Relaxed structures from a DFT study of these cases:
- a C dangling bond (backed by three Si) with added Cl near the interface of SiO2 on the polar faces of 4H-SiC
- a C dangling bond (backed by three Si) near the interface of SiO2 on the polar faces of 4H-SiC

They can include metastable forms and reference structures, such as a clean host or a free molecule. Learned potentials proposed many of the starting structures, and made any amorphous part.

A periodic cell (C91ClH7O63Si120), relaxed in r2SCAN:
282
Lattice="11.0972 0 0 -0.4268 11.089 0 -0.8096 0.6209 25.9901" pbc="T T T"
C 4.052 4.624 0.501
C 4.934 1.624 0.628
C 3.154 7.596 0.629
C 10.847 0.102 0.733
C 0.948 5.304 0.74
C 6.15 6.848 0.696
C 8.262 9.014 0.695
C 2.314 10.547 0.724
C 7.946 1.035 0.752
C 1.889 2.388 0.823
C 10.01 3.031 0.771
C 7.023 3.878 0.786
C 9.161 6.054 0.809
C 0.172 8.275 0.794
C 5.292 9.799 0.764
Si 3.652 2.897 1.247
Si 2.739 5.834 1.178
Si 5.729 5.12 1.294
Si 4.864 8.069 1.321
Si 1.886 8.804 1.327
Si 7.02 10.31 1.261
Si 4.027 11.032 1.34
Si 1.451 0.629 1.365
Si 6.587 2.166 1.361
Si 0.578 3.585 1.406
Si 8.729 4.303 1.389
Si -0.244 6.58 1.442
Si 7.84 7.312 1.356
Si 9.972 9.49 1.361
Si 9.628 1.351 1.487
C 2.739 5.832 3.129
C 1.462 0.662 3.248
C 6.582 2.146 3.244
C 3.618 2.891 3.17
C 5.718 5.104 3.196
C 7.862 7.314 3.236
C 4.866 8.063 3.209
C 1.894 8.798 3.22
C 9.99 9.517 3.248
C 7.022 10.304 3.185
C 4.026 11.027 3.226
C 9.596 1.379 3.324
C 0.605 3.61 3.274
C 8.727 4.346 3.263
C -0.243 6.57 3.293
Si 2.333 4.119 3.826
Si 4.438 6.334 3.823
Si 1.483 7.066 3.847
Si 6.578 8.565 3.834
Si 6.16 0.421 3.857
Si 3.179 1.169 3.851
Si 0.201 1.888 3.917
Si 8.291 2.623 3.89
Si 5.305 3.382 3.852
Si 10.429 4.843 3.9
Si 7.428 5.587 3.854
Si 9.567 7.803 3.889
Si 3.596 9.299 3.855
Si 0.609 10.018 3.872
Si 8.716 10.744 3.892
C 5.306 3.377 5.75
C 2.336 4.119 5.736
C 7.435 5.591 5.747
C 4.446 6.339 5.728
C 1.484 7.069 5.744
C 6.58 8.561 5.735
C 6.161 0.411 5.752
C 3.177 1.167 5.755
C 0.195 1.892 5.792
C 8.291 2.626 5.771
C 10.434 4.846 5.776
C 9.575 7.806 5.771
C 3.599 9.299 5.753
C 0.613 10.025 5.769
C 8.716 10.75 5.775
Si 1.475 0.663 6.402
Si 9.572 1.39 6.387
Si 6.579 2.132 6.38
Si 3.606 2.887 6.388
Si 0.632 3.624 6.384
Si 8.719 4.356 6.377
Si 5.722 5.108 6.365
Si 2.755 5.84 6.383
Si -0.225 6.576 6.374
Si 7.856 7.324 6.365
Si 4.876 8.063 6.371
Si 1.9 8.794 6.387
Si 10.002 9.529 6.399
Si 7.007 10.273 6.395
Si 4.029 11.02 6.389
C 5.721 5.111 8.248
C 7.856 7.331 8.241
C 1.474 0.668 8.293
C 9.573 1.39 8.26
C 6.577 2.125 8.263
C 3.608 2.883 8.287
C 0.639 3.626 8.262
C 8.725 4.356 8.254
C 2.753 5.841 8.281
C -0.218 6.581 8.251
C 4.881 8.063 8.267
C 1.901 8.796 8.279
C 10.007 9.535 8.284
C 7.01 10.278 8.288
C 4.029 11.019 8.287
Si 6.987 3.857 8.844
Si 9.157 6.114 8.833
Si 7.87 0.916 8.92
Si 4.878 1.65 8.942
Si 1.905 2.4 8.929
Si 10.034 3.105 8.856
Si 4.028 4.607 8.922
Si 1.047 5.346 8.915
Si 6.159 6.831 8.894
Si 3.183 7.566 8.92
Si 0.193 8.301 8.906
Si 8.292 9.045 8.908
Si 5.304 9.783 8.924
Si 2.327 10.521 8.919
Si -0.668 11.265 8.913
C 10.048 3.096 10.718
C 6.981 3.849 10.695
C 9.158 6.12 10.683
C 7.875 0.923 10.831
C 1.904 2.409 10.835
C 4.034 4.61 10.829
C 1.048 5.344 10.826
C 6.163 6.831 10.791
C 3.189 7.569 10.826
C 0.191 8.296 10.798
C 8.293 9.046 10.804
C 5.307 9.785 10.829
C 2.324 10.524 10.808
C -0.671 11.275 10.806
C 4.877 1.651 10.872
Si 8.729 4.355 11.113
Si 1.47 0.675 11.418
Si 5.768 5.093 11.398
Si -0.261 6.563 11.408
Si 7.878 7.3 11.399
Si 1.894 8.8 11.429
Si 10.011 9.544 11.407
Si 7.018 10.28 11.448
Si 9.585 1.427 11.461
Si 6.603 2.164 11.459
Si 3.598 2.901 11.506
Si 0.601 3.623 11.465
Si 2.761 5.845 11.462
Si 4.898 8.062 11.471
Si 4.019 10.999 11.485
C 8.737 4.34 12.838
C 1.476 0.678 13.276
C 5.813 5.082 13.279
C -0.287 6.536 13.311
C 7.899 7.273 13.297
C 1.877 8.799 13.305
C 10.015 9.561 13.278
C 7.02 10.281 13.337
C 9.584 1.455 13.441
C 6.618 2.177 13.394
C 0.564 3.628 13.419
C 2.782 5.862 13.367
C 4.918 8.057 13.414
C 4.019 10.982 13.407
C 3.582 2.922 13.47
Si 7.634 5.44 13.812
Si 8.354 2.881 13.896
Si 10.194 4.795 13.865
Si 4.553 6.302 13.932
Si 1.42 7.075 13.909
Si 9.594 7.818 13.864
Si 0.617 10.047 13.901
Si 8.728 10.781 13.941
Si 6.168 0.428 13.974
Si 3.164 1.148 13.972
Si 0.227 1.876 14.003
Si 5.347 3.414 13.973
Si 2.248 4.197 14.049
Si 6.66 8.53 13.977
Si 3.557 9.219 14.043
C 8.717 4.41 15.163
H 1.26 7.148 15.357
O 9.535 7.954 15.496
O 0.672 10.216 15.548
O 6.055 0.426 15.59
O 2.963 1.027 15.605
O 5.512 3.628 15.606
O 4.795 6.17 15.563
O 6.986 8.572 15.611
O 8.732 10.529 15.574
O 0.439 1.666 15.665
O 2.003 4.486 15.665
O 3.336 8.949 15.662
Si 8.484 9.019 16.145
Si 1.538 0.548 16.238
H 8.697 4.451 16.248
Si 5.193 4.921 16.531
Si 6.23 0.75 17.149
H 10.418 1.776 17.074
Si 2.408 5.143 17.099
O 2.453 6.759 17.101
Si 3.094 8.254 17.123
O 7.458 1.788 17.298
O 3.887 4.579 17.421
O 4.896 1.461 17.75
O 6.286 5.294 17.655
O 8.755 8.982 17.712
O 4.554 8.187 17.801
O 1.233 11.51 17.839
O 10.03 1.548 17.931
O 6.089 10.414 17.879
O 2.11 9.116 18.077
O 1.5 4.585 18.314
Si 8.618 2.162 18.363
O 8.727 3.786 18.497
O 8.957 6.498 18.679
Si 5.587 9.077 18.655
Si 8.399 8.001 18.943
Si 1.498 10.333 18.953
Si 4.575 2.224 19.148
O 6.788 8.075 19.061
O 3.013 2.612 19.273
Si 5.9 5.049 19.254
O 5.511 3.492 19.409
Si 8.717 5.09 19.46
Si 1.9 3.712 19.635
H 4.85 5.941 19.732
O 0.089 10.004 19.66
O 8.181 1.452 19.751
O 4.865 9.566 20.002
O 7.25 5.243 20.13
O 0.55 2.996 20.173
O 2.522 10.685 20.181
O 4.988 1.176 20.298
O 9.061 8.594 20.279
O 9.832 4.887 20.604
Si 4.073 10.782 20.691
O 2.449 4.682 20.844
Si -0.988 9.694 20.823
Si 8.7 1.176 21.252
Si -0.497 3.617 21.256
O 9.292 11.005 21.299
O 9.538 2.498 21.689
O 1.018 6.707 21.725
Si 1.666 5.277 22.139
O -0.239 9.027 22.096
O 7.387 0.916 22.174
O 4.534 10.7 22.246
O 0.433 4.234 22.454
Si 0.154 7.615 22.754
Si 5.669 11.551 23.056
O 9.905 6.788 23.179
O 2.563 5.552 23.458
O 5.347 1.666 23.794
O 8.839 4.441 24.096
O 1.102 7.83 24.052
O 9.565 1.917 24.232
O 4.04 3.675 24.196
O 2.819 1.377 24.259
O 5.092 5.945 24.324
O 3.902 8.107 24.273
O 6.628 8.255 24.254
O 2.314 10.003 24.306
O 8.742 10.279 24.335
O 6.2 10.687 24.306
O 0.003 11.277 24.295
Si 9.519 5.9 24.471
Si 3.663 5.159 24.59
Si 4.139 2.179 24.715
Si 5.307 7.478 24.817
Si 2.401 8.473 24.763
Si 7.31 9.648 24.827
Si 9.614 11.587 24.848
Si 1.513 11.266 24.859
Si 8.764 3.094 25.028
Cl 0.922 3.244 25.026
O -0.183 5.855 25.311
O 8.411 6.724 25.339
O 7.379 2.18 25.362
H 6.242 4.482 25.682
H -0.663 8.838 25.689
H 4.449 10.424 25.66

A periodic cell (C91ClH7O63Si120, charge +1, net moment 1 μB), relaxed in r2SCAN:
282
Lattice="11.0972 0 0 -0.4268 11.089 0 -0.8096 0.6209 25.9901" pbc="T T T"
C 4.048 4.627 0.496
C 4.93 1.626 0.627
C 3.153 7.601 0.625
C 10.844 0.102 0.729
C 7.943 1.035 0.745
C 0.942 5.295 0.721
C 6.149 6.85 0.693
C 8.263 9.015 0.691
C 2.312 10.553 0.72
C 1.888 2.397 0.804
C 10.004 3.027 0.768
C 7.017 3.877 0.781
C 9.166 6.05 0.797
C 0.174 8.276 0.791
C 5.289 9.801 0.76
Si 3.651 2.903 1.246
Si 2.741 5.844 1.178
Si 5.725 5.123 1.292
Si 4.863 8.073 1.319
Si 1.887 8.81 1.327
Si 7.016 10.312 1.258
Si 4.024 11.036 1.339
Si 1.444 0.631 1.362
Si 6.58 2.167 1.361
Si 0.562 3.583 1.41
Si 8.721 4.3 1.385
Si -0.251 6.593 1.448
Si 7.835 7.32 1.354
Si 9.968 9.493 1.361
Si 9.622 1.349 1.488
C 2.737 5.833 3.125
C 1.461 0.665 3.243
C 6.581 2.145 3.241
C 3.615 2.892 3.167
C 5.716 5.105 3.193
C 7.865 7.312 3.232
C 4.866 8.064 3.206
C 1.894 8.801 3.218
C 9.99 9.517 3.245
C 7.022 10.304 3.181
C 4.024 11.028 3.224
C 9.594 1.379 3.323
C 0.604 3.609 3.271
C 8.725 4.347 3.258
C -0.24 6.568 3.289
Si 2.333 4.121 3.826
Si 4.438 6.336 3.823
Si 1.486 7.07 3.849
Si 6.577 8.567 3.833
Si 6.158 0.421 3.858
Si 3.178 1.17 3.85
Si 0.198 1.887 3.919
Si 8.288 2.624 3.89
Si 5.302 3.383 3.852
Si 10.426 4.843 3.9
Si 7.426 5.588 3.854
Si 9.566 7.807 3.89
Si 3.596 9.302 3.856
Si 0.608 10.021 3.873
Si 8.713 10.745 3.893
C 6.161 0.411 5.75
C 5.306 3.377 5.747
C 2.335 4.12 5.734
C 7.434 5.591 5.744
C 4.445 6.339 5.726
C 1.484 7.07 5.743
C 6.581 8.56 5.731
C 3.177 1.167 5.753
C 0.194 1.892 5.791
C 8.29 2.626 5.769
C 10.433 4.846 5.773
C 9.576 7.805 5.769
C 3.599 9.299 5.752
C 0.614 10.026 5.767
C 8.716 10.75 5.774
Si 1.476 0.664 6.404
Si 9.572 1.39 6.389
Si 6.579 2.131 6.381
Si 3.606 2.886 6.389
Si 0.632 3.624 6.385
Si 8.719 4.356 6.378
Si 5.722 5.107 6.365
Si 2.755 5.84 6.384
Si -0.224 6.576 6.376
Si 7.856 7.323 6.365
Si 4.876 8.062 6.371
Si 1.901 8.795 6.389
Si 10.004 9.53 6.4
Si 7.007 10.273 6.396
Si 4.03 11.02 6.39
C 5.721 5.111 8.246
C -0.218 6.581 8.249
C 7.856 7.331 8.239
C 1.474 0.669 8.292
C 9.572 1.389 8.26
C 6.576 2.124 8.262
C 3.608 2.884 8.286
C 0.638 3.627 8.262
C 8.725 4.356 8.252
C 2.753 5.841 8.28
C 4.881 8.063 8.265
C 1.901 8.796 8.278
C 10.006 9.535 8.283
C 7.009 10.278 8.287
C 4.029 11.019 8.286
Si 6.987 3.855 8.845
Si 9.158 6.113 8.835
Si 7.87 0.915 8.923
Si 4.878 1.649 8.945
Si 1.906 2.399 8.932
Si 10.034 3.105 8.859
Si 4.029 4.606 8.924
Si 1.048 5.345 8.919
Si 6.159 6.83 8.896
Si 3.184 7.565 8.922
Si 0.195 8.3 8.909
Si 8.293 9.045 8.91
Si 5.304 9.782 8.927
Si 2.328 10.521 8.921
Si -0.667 11.265 8.916
C 10.048 3.095 10.72
C 6.981 3.848 10.694
C 9.158 6.12 10.682
C 7.875 0.923 10.831
C 1.904 2.41 10.835
C 4.034 4.61 10.829
C 1.048 5.344 10.826
C 6.163 6.831 10.79
C 3.189 7.569 10.826
C 0.191 8.296 10.797
C 8.293 9.045 10.803
C 5.306 9.784 10.829
C 2.324 10.524 10.808
C -0.671 11.275 10.805
C 4.877 1.651 10.872
Si 8.725 4.358 11.116
Si 1.469 0.677 11.422
Si 5.766 5.095 11.402
Si -0.262 6.563 11.413
Si 7.877 7.302 11.403
Si 1.893 8.801 11.433
Si 10.01 9.544 11.411
Si 9.583 1.427 11.468
Si 6.602 2.165 11.464
Si 3.598 2.903 11.512
Si 0.6 3.624 11.471
Si 2.76 5.847 11.467
Si 4.898 8.063 11.476
Si 7.016 10.281 11.453
Si 4.018 10.999 11.49
C 8.741 4.336 12.839
C 1.477 0.677 13.276
C 5.816 5.08 13.279
C -0.286 6.535 13.313
C 7.9 7.271 13.297
C 1.878 8.797 13.306
C 10.016 9.559 13.278
C 7.021 10.28 13.337
C 9.585 1.453 13.442
C 6.619 2.176 13.395
C 0.566 3.627 13.419
C 2.784 5.861 13.369
C 4.919 8.056 13.414
C 4.019 10.98 13.407
C 3.584 2.921 13.47
Si 7.635 5.439 13.816
Si 8.354 2.88 13.901
Si 10.194 4.795 13.87
Si 4.554 6.301 13.938
Si 1.42 7.075 13.915
Si 9.594 7.817 13.869
Si 0.617 10.047 13.905
Si 8.728 10.78 13.946
Si 6.167 0.427 13.979
Si 3.164 1.148 13.977
Si 0.228 1.875 14.009
Si 5.347 3.414 13.979
Si 6.661 8.529 13.982
Si 3.557 9.218 14.048
Si 2.248 4.198 14.055
C 8.716 4.41 15.164
H 1.257 7.149 15.361
O 9.535 7.954 15.498
O 0.672 10.217 15.55
O 6.054 0.424 15.591
O 2.963 1.027 15.607
O 5.515 3.63 15.607
O 4.799 6.169 15.563
O 6.988 8.571 15.612
O 8.733 10.528 15.575
O 0.44 1.665 15.665
O 1.999 4.486 15.666
O 3.336 8.947 15.663
Si 1.538 0.548 16.243
H 8.695 4.452 16.25
Si 8.486 9.018 16.152
Si 5.194 4.921 16.536
H 10.422 1.776 17.084
Si 2.406 5.142 17.103
O 2.452 6.758 17.098
Si 3.094 8.252 17.128
Si 6.234 0.747 17.152
O 7.464 1.784 17.293
O 3.885 4.577 17.419
O 6.286 5.294 17.66
O 8.757 8.982 17.717
O 4.902 1.458 17.753
O 4.556 8.185 17.8
O 1.233 11.51 17.842
O 10.033 1.545 17.939
O 6.094 10.408 17.877
O 2.109 9.116 18.077
O 1.499 4.582 18.317
Si 8.619 2.162 18.363
O 8.728 3.786 18.491
O 8.96 6.498 18.677
Si 5.589 9.073 18.655
Si 8.4 7.998 18.947
Si 1.497 10.332 18.955
O 6.789 8.071 19.062
Si 4.579 2.222 19.15
O 3.016 2.608 19.271
Si 5.903 5.048 19.26
O 5.513 3.491 19.412
Si 8.72 5.089 19.457
Si 1.902 3.706 19.634
H 4.852 5.939 19.739
O 0.087 10.004 19.66
O 8.177 1.456 19.753
O 4.866 9.565 20.001
O 7.255 5.241 20.132
O 0.555 2.99 20.179
O 2.52 10.683 20.183
O 4.988 1.175 20.303
O 9.06 8.591 20.284
O 9.836 4.885 20.6
Si 4.072 10.779 20.687
O 2.453 4.677 20.844
Si -0.991 9.696 20.821
Si 8.698 1.179 21.25
Si -0.495 3.615 21.253
O 9.288 11.006 21.302
O 9.539 2.499 21.695
O 1.03 6.714 21.721
Si 1.668 5.278 22.131
O -0.241 9.032 22.099
O 7.388 0.919 22.18
O 4.531 10.695 22.245
O 0.43 4.241 22.455
Si 0.162 7.621 22.742
Si 5.667 11.544 23.049
O 9.919 6.78 23.172
O 2.559 5.553 23.458
O 5.344 1.652 23.803
O 8.827 4.444 24.1
O 1.099 7.832 24.055
O 9.563 1.919 24.233
O 4.048 3.676 24.198
O 2.804 1.393 24.263
O 5.094 5.946 24.324
O 3.905 8.112 24.27
O 6.643 8.24 24.262
O 2.318 10.01 24.303
O 8.744 10.275 24.335
O 6.197 10.675 24.3
O 0.001 11.281 24.294
Si 9.526 5.891 24.451
Si 3.664 5.161 24.58
Si 4.137 2.179 24.71
Si 5.307 7.48 24.811
Si 2.402 8.477 24.754
Si 7.311 9.646 24.82
Si 9.612 11.584 24.841
Si 1.511 11.269 24.852
Si 8.756 3.09 25.023
Cl 0.919 3.257 25.019
O -0.174 5.833 25.312
O 8.461 6.747 25.345
O 7.374 2.175 25.361
H 6.235 4.479 25.677
H -0.661 8.837 25.686
H 4.448 10.426 25.656

A periodic cell (C91ClH7O63Si120, charge +2), relaxed in r2SCAN:
282
Lattice="11.0972 0 0 -0.4268 11.089 0 -0.8096 0.6209 25.9901" pbc="T T T"
C 4.047 4.631 0.493
C 4.928 1.629 0.626
C 3.154 7.606 0.622
C 10.843 0.105 0.727
C 7.943 1.037 0.74
C 0.939 5.293 0.711
C 6.15 6.853 0.691
C 8.264 9.019 0.69
C 2.311 10.558 0.718
C 1.888 2.405 0.792
C 10.001 3.028 0.765
C 7.014 3.879 0.778
C 9.17 6.051 0.789
C 0.176 8.28 0.789
C 5.288 9.805 0.757
Si 3.65 2.91 1.243
Si 2.742 5.852 1.175
Si 5.723 5.129 1.29
Si 4.862 8.078 1.317
Si 1.888 8.817 1.325
Si 7.013 10.315 1.255
Si 4.022 11.04 1.338
Si 1.44 0.636 1.358
Si 6.576 2.171 1.359
Si 0.554 3.585 1.411
Si 8.718 4.302 1.382
Si -0.253 6.603 1.449
Si 7.832 7.328 1.352
Si 9.966 9.498 1.36
Si 9.62 1.351 1.487
C 2.736 5.837 3.124
C 1.461 0.67 3.24
C 6.582 2.147 3.24
C 3.615 2.895 3.165
C 5.717 5.107 3.192
C 7.867 7.314 3.229
C 4.867 8.067 3.204
C 1.895 8.805 3.217
C 9.991 9.52 3.245
C 7.022 10.306 3.179
C 4.025 11.031 3.223
C 9.594 1.382 3.323
C 0.604 3.611 3.27
C 8.726 4.351 3.255
C -0.238 6.57 3.287
Si 3.178 1.174 3.849
Si 5.301 3.387 3.85
Si 2.333 4.124 3.825
Si 4.438 6.34 3.822
Si 1.488 7.075 3.849
Si 6.576 8.571 3.832
Si 6.157 0.424 3.857
Si 0.197 1.889 3.92
Si 8.287 2.627 3.889
Si 10.425 4.845 3.899
Si 7.425 5.59 3.853
Si 9.565 7.811 3.89
Si 3.597 9.306 3.856
Si 0.609 10.025 3.872
Si 8.712 10.748 3.892
C 6.162 0.413 5.75
C 5.306 3.378 5.746
C 2.336 4.122 5.734
C 7.435 5.593 5.744
C 4.446 6.341 5.725
C 1.486 7.073 5.743
C 6.582 8.562 5.73
C 3.177 1.169 5.752
C 0.195 1.894 5.792
C 8.291 2.628 5.768
C 10.434 4.849 5.772
C 9.577 7.808 5.768
C 3.6 9.301 5.751
C 0.615 10.029 5.766
C 8.716 10.752 5.774
Si 1.478 0.666 6.404
Si 9.574 1.393 6.389
Si 6.58 2.133 6.381
Si 3.607 2.888 6.389
Si 0.633 3.626 6.386
Si 8.72 4.358 6.377
Si 5.723 5.108 6.364
Si 2.756 5.841 6.384
Si -0.222 6.578 6.376
Si 7.857 7.325 6.365
Si 4.877 8.064 6.371
Si 1.902 8.797 6.389
Si 10.006 9.532 6.401
Si 7.009 10.275 6.397
Si 4.031 11.022 6.39
C 5.721 5.113 8.246
C -0.217 6.584 8.25
C 7.857 7.334 8.239
C 1.475 0.671 8.293
C 9.573 1.392 8.262
C 6.577 2.126 8.262
C 3.608 2.886 8.287
C 0.64 3.629 8.264
C 8.725 4.358 8.252
C 2.754 5.843 8.28
C 4.882 8.065 8.265
C 1.903 8.799 8.278
C 10.008 9.537 8.283
C 7.01 10.28 8.287
C 4.03 11.021 8.286
Si 6.988 3.856 8.846
Si 9.16 6.115 8.836
Si 7.872 0.916 8.926
Si 4.88 1.65 8.948
Si 1.908 2.4 8.935
Si 10.036 3.106 8.863
Si 4.031 4.607 8.926
Si 1.051 5.347 8.921
Si 6.161 6.831 8.897
Si 3.187 7.566 8.924
Si 0.197 8.302 8.911
Si 8.295 9.046 8.912
Si 5.306 9.783 8.929
Si 2.33 10.522 8.923
Si -0.664 11.266 8.918
C 10.05 3.096 10.725
C 6.981 3.85 10.695
C 9.16 6.123 10.682
C 7.877 0.925 10.833
C 1.906 2.413 10.837
C 4.035 4.612 10.829
C 1.05 5.346 10.828
C 6.164 6.833 10.79
C 3.191 7.572 10.827
C 0.192 8.298 10.798
C 8.294 9.048 10.804
C 5.308 9.787 10.83
C 2.325 10.527 10.809
C -0.67 11.278 10.807
C 4.878 1.653 10.873
Si 8.722 4.365 11.118
Si 1.469 0.681 11.428
Si 5.765 5.099 11.406
Si -0.262 6.567 11.418
Si 7.876 7.306 11.407
Si 1.892 8.805 11.439
Si 10.009 9.548 11.417
Si 9.582 1.43 11.477
Si 6.601 2.168 11.47
Si 3.598 2.907 11.519
Si 0.601 3.628 11.479
Si 2.761 5.851 11.473
Si 4.898 8.067 11.481
Si 7.016 10.284 11.458
Si 4.018 11.003 11.496
C 8.748 4.332 12.841
C 1.481 0.679 13.279
C 5.821 5.08 13.28
C -0.283 6.536 13.316
C 7.904 7.269 13.299
C 1.88 8.798 13.309
C 10.02 9.56 13.281
C 7.024 10.28 13.339
C 9.588 1.453 13.446
C 6.622 2.177 13.397
C 0.57 3.628 13.422
C 2.788 5.862 13.372
C 4.923 8.057 13.415
C 4.022 10.981 13.41
C 3.587 2.923 13.473
Si 7.637 5.441 13.823
Si 8.355 2.881 13.91
Si 10.196 4.798 13.879
Si 4.557 6.303 13.946
Si 1.421 7.077 13.923
Si 9.596 7.82 13.877
Si 0.619 10.05 13.913
Si 6.169 0.429 13.988
Si 3.166 1.15 13.985
Si 0.23 1.877 14.019
Si 5.35 3.417 13.988
Si 6.663 8.531 13.989
Si 8.729 10.781 13.955
Si 2.25 4.201 14.065
Si 3.558 9.22 14.058
C 8.715 4.415 15.167
H 1.259 7.151 15.369
O 9.537 7.955 15.502
O 6.056 0.424 15.596
O 2.966 1.027 15.611
O 5.521 3.634 15.611
O 4.807 6.17 15.566
O 6.992 8.57 15.615
O 0.674 10.221 15.554
O 8.735 10.528 15.581
O 0.446 1.669 15.67
O 1.996 4.491 15.67
O 3.336 8.944 15.666
Si 8.488 9.019 16.163
Si 1.541 0.551 16.254
H 8.692 4.458 16.253
Si 5.197 4.923 16.547
H 10.436 1.795 17.111
Si 2.405 5.143 17.112
O 2.453 6.758 17.1
Si 3.095 8.252 17.138
Si 6.24 0.745 17.162
O 7.471 1.782 17.292
O 3.885 4.576 17.419
O 6.289 5.295 17.667
O 8.76 8.982 17.725
O 4.908 1.457 17.759
O 4.559 8.184 17.802
O 1.236 11.514 17.849
O 6.1 10.404 17.879
O 10.035 1.541 17.953
O 2.109 9.119 18.08
O 1.499 4.579 18.321
Si 8.62 2.164 18.369
O 8.732 3.788 18.488
O 8.964 6.498 18.679
Si 5.593 9.072 18.66
Si 8.402 7.996 18.955
Si 1.497 10.333 18.963
O 6.791 8.068 19.067
Si 4.583 2.221 19.157
O 3.02 2.607 19.272
Si 5.908 5.048 19.27
O 5.517 3.491 19.416
Si 8.725 5.089 19.458
Si 1.905 3.702 19.638
H 4.857 5.941 19.748
O 0.085 10.006 19.661
O 8.171 1.462 19.758
O 4.866 9.564 20.003
O 7.263 5.239 20.138
O 0.56 2.985 20.186
O 2.519 10.682 20.19
O 4.99 1.174 20.31
O 9.062 8.589 20.293
O 9.844 4.884 20.6
Si 4.072 10.778 20.69
O 2.455 4.676 20.845
Si -0.992 9.7 20.823
Si 8.698 1.182 21.252
Si -0.493 3.614 21.253
O 9.286 11.008 21.305
O 9.54 2.501 21.7
O 1.035 6.719 21.718
Si 1.668 5.281 22.127
O -0.238 9.04 22.103
O 7.39 0.921 22.188
O 4.53 10.691 22.249
O 0.43 4.245 22.459
Si 0.167 7.627 22.736
Si 5.666 11.542 23.047
O 9.925 6.783 23.168
O 2.559 5.558 23.458
O 5.343 1.648 23.807
O 8.82 4.448 24.102
O 1.098 7.835 24.057
O 9.562 1.922 24.235
O 4.052 3.68 24.199
O 2.796 1.405 24.265
O 5.097 5.949 24.324
O 3.908 8.118 24.269
O 6.652 8.235 24.266
O 2.322 10.016 24.303
O 8.746 10.275 24.334
O 6.195 10.674 24.303
O 0.001 11.287 24.293
Si 9.529 5.891 24.438
Si 3.666 5.165 24.572
Si 4.136 2.181 24.706
Si 2.404 8.482 24.747
Si 5.31 7.483 24.805
Si 7.313 9.647 24.815
Si 1.511 11.273 24.846
Si 9.611 11.586 24.835
Si 8.752 3.092 25.019
Cl 0.919 3.267 25.015
O -0.172 5.824 25.313
O 8.484 6.76 25.348
O 7.37 2.175 25.361
H 6.232 4.48 25.674
H -0.659 8.84 25.684
H 4.448 10.429 25.653
